Relaxed structures: R-3m B6P(10-11) on Fm-3m MgO(100)

2 cells of B6P(10-11) on 6 of MgO(100), with [1-210] along [011]; the film is strained by +3.2% and −0.9% in the plane and −0.3% along its normal. The learned potential PET-MAD placed the film on the substrate, for up to three pairs of terminations. DFT then relaxed up to 6 Å on each side of the interface, with the rest of the substrate held and the rest of the film rigid, and the same atoms of each slab alone.

The strained slab of R-3m B6P(10-11) alone (96 B and 16 P atoms), relaxed in r2SCAN+rVV10:
112
Lattice="5.9181 0 0 0 8.8772 0 0 0 32" pbc="T T F"
P 0.003 6.17 6.805
P 2.962 8.461 6.804
B 0.003 1.047 7.54
B 2.962 4.714 7.514
B 2.962 6.517 7.644
B 0.003 8.111 7.621
B 1.476 0.297 7.89
B 4.447 0.298 7.891
B 1.489 5.482 7.904
B 4.434 5.482 7.904
B 0.953 2.101 8.636
B 4.97 2.1 8.636
B 1.97 3.661 8.568
B 3.953 3.661 8.567
B 2.048 6.659 9.146
B 3.875 6.659 9.146
B 0.969 7.968 9.089
B 4.955 7.968 9.09
B 1.409 0.684 9.684
B 4.514 0.684 9.685
B 1.552 5.073 9.678
B 4.372 5.073 9.677
B 2.962 4.076 10.065
B 0.003 1.58 10.305
B 0.003 8.7 10.316
B 2.962 5.846 10.441
P 2.961 0.8 10.764
P 0.002 5.198 10.757
P 2.963 2.876 11.595
P 0.005 7.347 11.665
B 0.003 2.127 12.006
B 2.962 6.566 12.006
B 0.002 3.957 12.21
B 2.961 8.395 12.21
B 1.383 3 12.685
B 4.548 2.983 12.681
B 1.589 7.422 12.681
B 4.342 7.439 12.685
B 0.936 1.459 13.492
B 4.981 1.458 13.496
B 2.022 5.896 13.496
B 3.896 5.898 13.492
B 2.023 0.06 13.612
B 3.897 0.063 13.613
B 0.937 4.502 13.613
B 4.982 4.498 13.612
B 1.375 2.973 14.427
B 4.539 2.959 14.425
B 1.58 7.398 14.425
B 4.334 7.412 14.427
B 0.001 2.002 14.898
B 2.96 6.44 14.898
B 5.917 3.831 15.101
B 2.958 8.27 15.101
P 2.96 3.076 15.479
P 0.001 7.515 15.479
P 0 0.74 16.351
P 2.959 5.179 16.351
B 0.003 4.424 16.729
B 2.962 8.863 16.729
B 2.961 1.815 16.933
B 0.002 6.253 16.933
B 1.589 0.842 17.403
B 4.342 0.858 17.407
B 1.383 5.297 17.407
B 4.548 5.28 17.403
B 0.936 3.756 18.215
B 4.981 3.755 18.219
B 2.022 8.193 18.219
B 3.896 8.194 18.215
B 2.023 2.357 18.334
B 3.897 2.36 18.335
B 0.937 6.798 18.335
B 4.982 6.795 18.334
B 1.58 0.817 19.147
B 4.334 0.831 19.15
B 1.375 5.27 19.15
B 4.539 5.256 19.147
B 0.001 4.298 19.62
B 2.96 8.737 19.62
B 2.958 1.689 19.824
B 5.917 6.128 19.824
P 0.001 0.934 20.202
P 2.96 5.373 20.202
P 0.002 3.036 21.053
P 2.961 7.474 21.053
B 2.959 2.3 21.475
B 0 6.738 21.475
B 2.96 4.106 21.656
B 0.001 8.545 21.656
B 1.561 3.154 22.122
B 4.36 3.154 22.12
B 1.401 7.592 22.12
B 4.52 7.593 22.122
B 0.991 0.242 23.023
B 4.929 0.241 23.023
B 2.017 1.629 22.958
B 3.901 1.628 22.955
B 1.97 4.679 23.023
B 3.95 4.68 23.023
B 0.942 6.066 22.955
B 4.976 6.068 22.958
B 1.484 3.139 23.889
B 4.438 3.142 23.89
B 1.479 7.58 23.89
B 4.443 7.578 23.889
B 2.962 2.331 24.244
B 0.002 6.77 24.244
B 2.962 3.973 24.289
B 0.003 8.412 24.289
P 0.003 3.05 25.105
P 2.962 7.489 25.105
